Relaxed structures from a DFT study of interstitial H in amorphous In-Zn oxide (In:Zn = 2:1)

They can include metastable forms and reference structures, such as a clean host or a free molecule. Learned potentials proposed many of the starting structures, and made any amorphous part.

A periodic cell (HIn48O96Zn24, charge -1), relaxed in r2SCAN:
169
Lattice="12.9793 0 0 0 12.9793 0 0 0 12.9793" pbc="T T T"
O 10.468 5.092 0.078
O 0.496 1.766 0.391
Zn 10.013 3.205 0.447
In 12.6 10.99 0.428
H 8.07 0.022 0.481
In 10.326 8.634 0.539
O 10.996 12.468 0.527
In 7.348 2.357 0.565
In 4.234 7.639 0.614
O 4.638 5.636 0.69
O 2.121 7.037 0.739
O 12.021 7.217 0.742
O 9.018 10.428 0.739
O 5.383 1.276 0.842
Zn 7.682 6.818 0.768
Zn 7.167 9.916 0.772
O 6.305 8.203 1.02
In 2.595 4.909 1.147
O 4.004 9.679 1.127
Zn 2.027 0.583 1.254
O 7.868 0.047 1.454
In 5.707 12.36 1.724
In 0.214 3.098 1.906
O 9.324 7.414 1.932
Zn 0.598 7.452 1.925
O 11.471 9.865 1.864
O 0.816 12.034 1.868
In 2.345 10.519 2.043
O 11.097 3.633 2.13
O 6.287 3.414 2.176
In 10.822 5.871 2.176
In 9.8 11.929 2.239
O 3.553 12.394 2.199
O 0.823 5.045 2.447
O 2.238 2.08 2.503
O 7.287 5.945 2.607
In 4.465 2.261 2.666
O 6.511 10.615 2.653
In 5.317 5.43 2.764
Zn 8.004 4.186 2.919
In 5.167 9.06 2.923
O 3.629 4.287 3.014
O 4.06 7.27 2.955
O 1.161 9.011 3.058
O 9.813 0.897 3.294
O 5.802 0.655 3.513
O 12.146 7.085 3.465
Zn 12.888 12.766 3.451
O 12.702 1.787 3.564
In 12.014 9.329 3.775
In 7.778 0.981 3.938
In 8.41 7.201 3.95
O 11.424 11.592 3.908
In 10.764 2.611 4.01
O 9.637 5.467 3.972
O 3.572 10.172 3.958
O 8.588 11.812 4.028
Zn 3.346 12.46 4.093
Zn 2.634 8.148 4.207
O 8.406 3.018 4.391
In 0.388 5.64 4.433
O 6.526 8.271 4.372
In 7.5 10.178 4.56
In 1.514 2.1 4.684
O 9.266 8.995 4.726
O 3.713 2.071 4.773
O 1.393 12.903 4.76
O 5.665 4.856 4.89
O 11.872 4.199 5.023
In 10.138 12.452 5.338
In 3.745 4.125 5.445
O 1.635 4.204 5.357
Zn 7.422 4.322 5.599
O 1.408 7.16 5.579
O 3.946 8.162 5.796
O 11.996 9.334 5.827
O 10.721 1.435 5.904
O 7.701 6.288 5.897
In 5.622 6.871 5.914
In 10.328 5.124 6.009
O 3.639 12.33 5.998
O 8.042 0.587 6.07
In 4.053 10.24 6.058
O 6.234 10.686 6.15
Zn 4.262 1.23 6.414
Zn 0.511 8.586 6.719
In 10.107 9.141 6.68
In 1.523 12.166 6.732
O 0.827 2.173 6.9
O 4.108 5.599 6.944
O 10.212 6.978 6.913
O 1.893 10.079 6.948
Zn 6.704 12.479 6.938
O 8.787 3.986 7.04
Zn 2.812 7.028 6.998
O 9.828 11.255 7.021
Zn 0.673 4.212 7.17
Zn 12.109 1.398 7.27
In 9.146 1.949 7.269
O 3.548 2.863 7.315
Zn 8.08 7.041 7.641
O 12.636 12.524 7.603
O 5.389 0.676 7.829
O 11.821 4.673 7.841
O 6.001 7.555 7.888
O 8.423 8.992 7.983
In 6.414 9.637 8.185
O 4.368 10.363 8.196
O 0.097 7.681 8.427
O 6.225 3.72 8.602
O 1.869 4.853 8.638
O 2.348 12.915 8.596
O 10.814 1.896 8.671
In 2.057 2.047 8.657
In 4.085 4.344 8.736
In 11.252 6.582 8.675
O 6.916 11.597 8.738
Zn 7.972 4.474 8.889
O 2.954 7.752 8.873
In 8.993 11.688 8.86
O 8.198 1.052 8.951
In 2.473 9.786 9.032
In 4.326 12.285 9.118
In 6.273 1.844 9.436
O 8.607 6.301 9.406
Zn 1.408 6.532 9.42
O 10.589 8.463 9.432
In 12.611 12.282 9.618
O 0.611 10.397 9.719
In 11.586 3.5 9.758
In 4.887 7.515 9.854
O 0.465 2.413 10.063
O 10.555 12.433 10.11
O 3.461 2.555 10.157
O 9.201 3.662 10.205
In 8.556 8.479 10.237
O 6.414 8.851 10.24
O 4.611 5.551 10.362
In 12.344 8.906 10.356
O 11.407 5.48 10.499
O 5.474 0.236 10.599
In 9.465 1.51 10.582
O 8.529 10.58 10.636
O 3.377 10.999 10.632
O 0.624 7.35 11.11
Zn 6.935 11.921 11.152
In 9.178 5.49 11.412
O 6.243 2.725 11.56
O 3.825 8.336 11.612
O 0.093 12.428 11.617
Zn 1.982 11.829 11.694
O 8.386 0.166 11.818
O 10.945 2.318 11.823
In 1.696 2.672 11.787
In 4.454 1.547 11.975
In 5.421 4.612 12.029
O 11.378 9.874 12.001
In 9.827 11.491 11.983
O 9.114 7.606 12.06
Zn 4.505 10.167 12.078
Zn 1.877 8.351 12.226
O 2.649 0.584 12.319
In 12.47 5.823 12.277
O 7.331 5.406 12.428
Zn 12.031 0.89 12.516
O 6.007 11.195 12.739
O 3.497 3.397 12.789
O 0.903 4.414 12.754
O 1.507 10.162 12.902

A periodic cell (HIn48O96Zn24, charge -1), relaxed in HSE06:
169
Lattice="12.9793 0 0 0 12.9793 0 0 0 12.9793" pbc="T T T"
O 10.464 5.057 0.085
H 8.056 0.022 0.412
Zn 10.002 3.178 0.439
In 12.6 10.977 0.448
O 0.388 1.708 0.483
O 10.982 12.421 0.539
In 7.304 2.385 0.574
In 4.249 7.612 0.608
In 10.341 8.624 0.578
O 4.63 5.599 0.658
O 2.144 6.997 0.718
O 5.315 1.305 0.838
Zn 7.694 6.835 0.758
O 12.014 7.173 0.761
Zn 7.167 9.948 0.759
O 9.041 10.419 0.791
O 6.304 8.216 1.006
In 2.594 4.882 1.134
O 3.991 9.649 1.116
Zn 2.014 0.572 1.281
O 7.847 0.067 1.38
In 5.708 12.39 1.695
In 0.189 3.129 1.936
Zn 0.618 7.372 1.923
O 11.556 9.794 1.852
O 0.821 12.005 1.889
O 9.338 7.402 1.956
In 2.349 10.5 2.023
O 6.279 3.409 2.195
O 11.079 3.644 2.164
In 10.809 5.862 2.2
In 9.743 11.991 2.236
O 3.55 12.375 2.177
O 2.233 2.094 2.487
O 0.865 5.051 2.492
O 7.278 5.942 2.589
O 6.484 10.643 2.643
In 4.465 2.257 2.681
In 5.317 5.424 2.745
Zn 7.988 4.18 2.943
O 4.087 7.271 2.935
In 5.165 9.073 2.893
O 3.641 4.28 2.979
O 1.205 8.97 3.028
O 9.765 0.946 3.289
O 5.822 0.671 3.484
O 12.156 7.055 3.471
Zn 12.873 12.778 3.457
O 12.705 1.814 3.592
In 12.101 9.292 3.729
In 8.37 7.198 3.93
O 11.38 11.622 3.859
In 7.762 1.01 3.992
In 10.767 2.612 4.037
O 9.612 5.486 3.996
O 3.584 10.184 3.959
O 8.562 11.836 4.025
Zn 3.304 12.422 4.073
Zn 2.667 8.158 4.208
O 8.37 3.034 4.436
O 6.505 8.298 4.351
In 0.394 5.637 4.457
In 7.462 10.212 4.549
In 1.524 2.11 4.687
O 9.19 8.992 4.684
O 3.712 2.08 4.753
O 1.378 12.924 4.774
O 5.657 4.893 4.875
O 11.852 4.225 5.037
In 10.125 12.455 5.328
In 3.75 4.138 5.422
O 1.639 4.196 5.357
Zn 7.406 4.356 5.643
O 1.423 7.169 5.573
O 3.962 8.212 5.802
O 12.02 9.278 5.753
O 10.725 1.427 5.918
O 7.69 6.329 5.915
In 5.628 6.911 5.899
In 10.313 5.144 6.011
O 3.619 12.328 5.977
O 8.099 0.567 6.089
In 4.092 10.274 6.072
O 6.271 10.705 6.198
Zn 4.261 1.222 6.4
In 10.113 9.086 6.537
Zn 0.522 8.599 6.725
In 1.542 12.195 6.744
O 4.116 5.645 6.892
O 10.21 6.985 6.944
O 9.93 11.166 6.942
O 0.844 2.183 6.951
O 8.822 4.003 7.041
Zn 2.826 7.065 6.987
O 1.903 10.108 6.971
Zn 6.808 12.508 7.071
Zn 0.681 4.206 7.196
Zn 12.121 1.384 7.286
In 9.145 1.957 7.289
O 3.576 2.902 7.254
O 12.666 12.518 7.612
Zn 8.073 7.082 7.671
O 5.378 0.634 7.818
O 11.824 4.671 7.868
O 6.025 7.621 7.861
O 8.497 9.081 8.025
In 6.427 9.677 8.213
O 4.395 10.424 8.222
O 0.1 7.672 8.424
O 6.22 3.832 8.547
O 2.356 0 8.586
O 1.924 4.869 8.624
O 10.81 1.852 8.709
In 2.134 2.114 8.677
In 4.131 4.41 8.662
In 11.276 6.577 8.69
In 9.149 11.176 8.844
O 7.108 11.592 8.805
Zn 8 4.441 8.899
O 2.962 7.791 8.867
O 8.035 1.378 8.953
In 2.482 9.815 9.03
In 4.277 12.338 9.155
In 6.063 1.957 9.405
O 8.563 6.319 9.435
Zn 1.428 6.542 9.421
O 10.589 8.389 9.546
In 12.562 12.197 9.6
O 0.599 10.352 9.721
In 11.556 3.484 9.775
In 4.876 7.544 9.841
O 3.817 2.482 9.943
O 10.523 12.249 10.029
O 0.556 2.525 10.083
O 9.258 3.704 10.215
O 6.415 8.833 10.225
O 4.602 5.591 10.33
In 8.526 8.367 10.324
In 12.349 8.874 10.405
In 9.388 1.483 10.512
O 11.443 5.465 10.505
O 5.458 0.245 10.608
O 3.343 11.014 10.637
O 8.552 10.424 10.735
O 0.634 7.33 11.128
Zn 6.952 11.941 11.066
In 9.185 5.461 11.436
O 6.209 2.768 11.607
O 3.841 8.337 11.619
O 0.056 12.435 11.582
Zn 1.943 11.85 11.689
O 8.432 0.102 11.766
O 10.896 2.254 11.769
In 1.534 2.618 11.917
In 4.414 1.593 11.957
In 5.439 4.663 11.968
O 11.395 9.852 12.036
In 9.829 11.446 11.989
O 9.122 7.555 12.137
Zn 4.501 10.177 12.086
Zn 1.896 8.346 12.236
O 2.591 0.639 12.296
In 12.444 5.807 12.289
O 7.324 5.437 12.398
Zn 11.958 0.85 12.523
O 3.362 3.418 12.655
O 6.015 11.21 12.711
O 0.784 4.362 12.885
O 1.503 10.171 12.897
